Relaxed crystal structures

Mg2HgZn2Se5 (I-4m2), relaxed in r2SCANh:
{"group": "I-4m2", "cell": {"a": 4.142, "c": 29.536}, "sites": [["Mg", "4e", 0, 0, 0.1988], ["Hg", "2a", 0, 0, 0], ["Zn", "4e", 0, 0, 0.3985], ["Se", "2c", 0, 0.5, 0.25], ["Se", "4f", 0, 0.5, 0.056], ["Se", "4f", 0, 0.5, 0.6477]]}

Hg2CdTe2Se (Cmc21), relaxed in r2SCANh:
{"group": "Cmc2_1", "cell": {"a": 13.591, "b": 7.832, "c": 7.433}, "sites": [["Hg", "8b", 0.1619, 0.1732, 0], ["Cd", "4a", 0, 0.3506, 0.4743], ["Te", "8b", 0.163, 0.1698, 0.6183], ["Se", "4a", 0, 0.3381, 0.1165]]}

Hg2CdTe2Se (Imm2), relaxed in r2SCANh:
{"group": "Imm2", "cell": {"a": 4.543, "b": 13.613, "c": 6.396}, "sites": [["Cd", "2a", 0, 0, 0], ["Hg", "4d", 0, 0.3391, 0.9665], ["Se", "2b", 0.5, 0, 0.2224], ["Te", "4d", 0.5, 0.3357, 0.2274]]}

Mg3Hg2Se5 (I-4m2), relaxed in r2SCANh:
{"group": "I-4m2", "cell": {"a": 4.275, "c": 29.989}, "sites": [["Mg", "2a", 0, 0, 0], ["Mg", "4e", 0, 0, 0.4033], ["Hg", "4e", 0, 0, 0.1973], ["Se", "2c", 0, 0.5, 0.25], ["Se", "4f", 0, 0.5, 0.0483], ["Se", "4f", 0, 0.5, 0.6442]]}

Mg3Hg2Se5 (C2), relaxed in r2SCANh:
{"group": "C2", "cell": {"a": 13.425, "b": 6.028, "c": 9.543, "beta": 134.93}, "sites": [["Mg", "2a", 0, 0, 0], ["Mg", "4c", 0.3983, 0.0032, 0.5993], ["Hg", "4c", 0.2009, 0.0041, 0.7986], ["Se", "2b", 0, 0.7372, 0.5], ["Se", "4c", 0.0913, 0.2528, 0.8936], ["Se", "4c", 0.3036, 0.2625, 0.6971]]}

HgZn2Se3 (Cc), relaxed in r2SCANh:
{"group": "Cc", "cell": {"a": 7.121, "b": 12.378, "c": 7.106, "beta": 109.12}, "sites": [["Hg", "4a", 0, 0.0874, 0], ["Zn", "4a", 0.002, 0.4171, 0.0028], ["Zn", "4a", 0.0028, 0.2543, 0.5042], ["Se", "4a", 0.106, 0.4182, 0.3692], ["Se", "4a", 0.1367, 0.2624, 0.8715], ["Se", "4a", 0.1396, 0.0941, 0.3947]]}

CuHg2BS4 (I-4), relaxed in r2SCANh:
{"group": "I-4", "cell": {"a": 5.472, "c": 10.23}, "sites": [["Cu", "2a", 0, 0, 0], ["Hg", "2b", 0, 0, 0.5], ["Hg", "2c", 0, 0.5, 0.25], ["B", "2d", 0, 0.5, 0.75], ["S", "8g", 0.1804, 0.2804, 0.8632]]}
